Relaxed surfaces of Te6Bi3Sb (R3m)

Miller indices refer to the conventional cell with roughly a = 4.3 Å, c = 63.8 Å. A slab's termination, or an adsorbate's site, needn't be the most stable one. Unless it was free, the lattice is the bulk crystal's, which may come from another functional.

A (0001) slab (3 Bi, 1 Sb and 6 Te atoms), relaxed in r2SCAN with the first 4 atoms held:
10
Lattice="4.3894 0 0 -2.1947 3.8014 0 0 0 32.685" pbc="T T F"
Sb 0 0 12.98
Te 0 2.534 14.625
Te 2.195 1.267 17.887
Bi 0 0 19.607
Te 0 0 7.24
Bi 0 2.534 8.96
Te 2.195 1.267 11.029
Te 0 2.534 21.668
Bi 2.195 1.267 23.733
Te 0 0 25.447

A (11-20) slab (15 Bi, 5 Sb and 30 Te atoms), relaxed in r2SCAN with the first 10 atoms held:
50
Lattice="7.6027 0 0 2.5342 21.5274 0 0 0 23.2389" pbc="T T F"
Sb 2.534 1.951 11.619
Te 5.068 3.596 11.619
Te 7.603 6.858 11.619
Bi 2.534 8.578 11.619
Te 5.068 10.641 11.619
Bi 7.603 12.708 11.619
Te 2.534 14.426 11.619
Te 5.068 17.729 11.619
Bi 7.603 19.455 11.619
Te 2.534 21.522 11.619
Te 7.561 6.961 7.184
Te 5.056 10.635 7.239
Te 2.574 14.35 7.215
Te 5.022 17.852 7.153
Te 10.095 21.519 7.306
Te 5.121 3.611 7.412
Bi 2.368 8.562 7.391
Bi 7.786 12.757 7.386
Bi 7.471 19.455 7.387
Sb 2.815 2.107 7.491
Sb 6.471 1.817 9.33
Bi 6.238 8.628 9.256
Te 1.254 10.646 9.262
Bi 3.901 12.644 9.27
Bi 3.716 19.438 9.252
Te 6.33 21.504 9.293
Te 3.726 6.885 9.422
Te 6.392 14.403 9.42
Te 8.781 17.735 9.399
Te 1.31 3.576 9.475
Te 1.31 3.576 13.764
Te 3.726 6.885 13.817
Te 6.392 14.403 13.818
Te 8.781 17.735 13.84
Sb 6.471 1.817 13.909
Te 6.33 21.504 13.946
Bi 6.238 8.628 13.983
Te 1.254 10.646 13.977
Bi 3.901 12.644 13.969
Bi 3.716 19.438 13.987
Sb 2.815 2.107 15.748
Te 5.121 3.611 15.827
Bi 2.368 8.562 15.848
Bi 7.786 12.757 15.853
Bi 7.471 19.455 15.852
Te 10.095 21.519 15.933
Te 5.056 10.635 15.999
Te 2.574 14.35 16.024
Te 7.561 6.961 16.055
Te 5.022 17.852 16.086

A (1 0 -1 10) slab (12 Bi, 4 Sb and 24 Te atoms), relaxed in r2SCAN with the first 20 atoms held:
40
Lattice="4.3894 0 0 0 24.9798 0 0 0 24.905" pbc="T T F"
Te 2.195 10.779 10.506
Te 0 23.177 10.56
Bi 0 12.91 10.722
Bi 2.195 0.322 10.78
Te 0 2.743 10.825
Te 2.195 15.334 10.766
Bi 2.195 5.167 10.869
Sb 0 17.662 10.865
Te 0 7.29 11.089
Te 2.195 19.723 11.123
Te 2.195 0.126 13.836
Te 0 12.707 13.782
Bi 2.195 14.838 13.998
Te 0 17.262 14.042
Bi 0 2.25 14.056
Te 2.195 4.671 14.101
Bi 0 7.095 14.145
Sb 2.195 19.591 14.141
Te 2.195 9.219 14.365
Te 0 21.651 14.399
Te 0 8.733 7.309
Te 2.195 21.08 7.378
Bi 2.195 10.68 7.541
Te 2.195 0.742 7.564
Te 0 13.407 7.553
Bi 0 23.03 7.591
Bi 0 2.931 7.876
Te 2.195 5.219 7.934
Sb 2.195 15.509 7.899
Te 0 17.74 8.039
Te 2.195 14.762 16.925
Te 0 2.196 16.995
Bi 2.195 4.488 17.048
Bi 0 17.06 16.993
Bi 2.195 9.384 17.333
Te 2.195 19.239 17.266
Sb 0 21.829 17.27
Te 0 6.675 17.359
Te 2.195 23.709 17.426
Te 0 11.334 17.526

A (10-17) slab (9 Bi, 3 Sb and 18 Te atoms), relaxed in r2SCAN with the first 12 atoms held:
30
Lattice="4.3894 0 0 -2.1947 23.2831 0 0 0 25.0907" pbc="T T F"
Te 0 14.461 10.745
Te 2.195 10.925 10.831
Bi 2.195 16.54 11.259
Te 0 18.934 11.643
Sb 2.195 21.225 12.069
Te 0 3.445 12.543
Te 0 23.229 12.614
Bi 2.195 5.518 13.059
Te 0 7.908 13.445
Bi 2.195 10.302 13.829
Te 0 12.373 14.346
Te 2.195 15.909 14.259
Te 2.195 12.933 7.264
Bi 0 14.812 7.81
Te 2.195 17.516 8.254
Sb 0 19.628 8.747
Te 2.195 1.926 9.062
Te 2.195 21.72 9.193
Bi 0 3.82 9.607
Te 2.195 6.505 10.015
Bi 0 8.731 10.479
Bi 0 18.094 14.642
Te 2.195 20.316 15.053
Sb 0 22.89 15.45
Te 0 1.435 15.94
Te 2.195 5.052 16.058
Bi 0 7.227 16.425
Te 2.195 9.423 16.889
Bi 0 12.108 17.293
Te 2.195 14.002 17.79
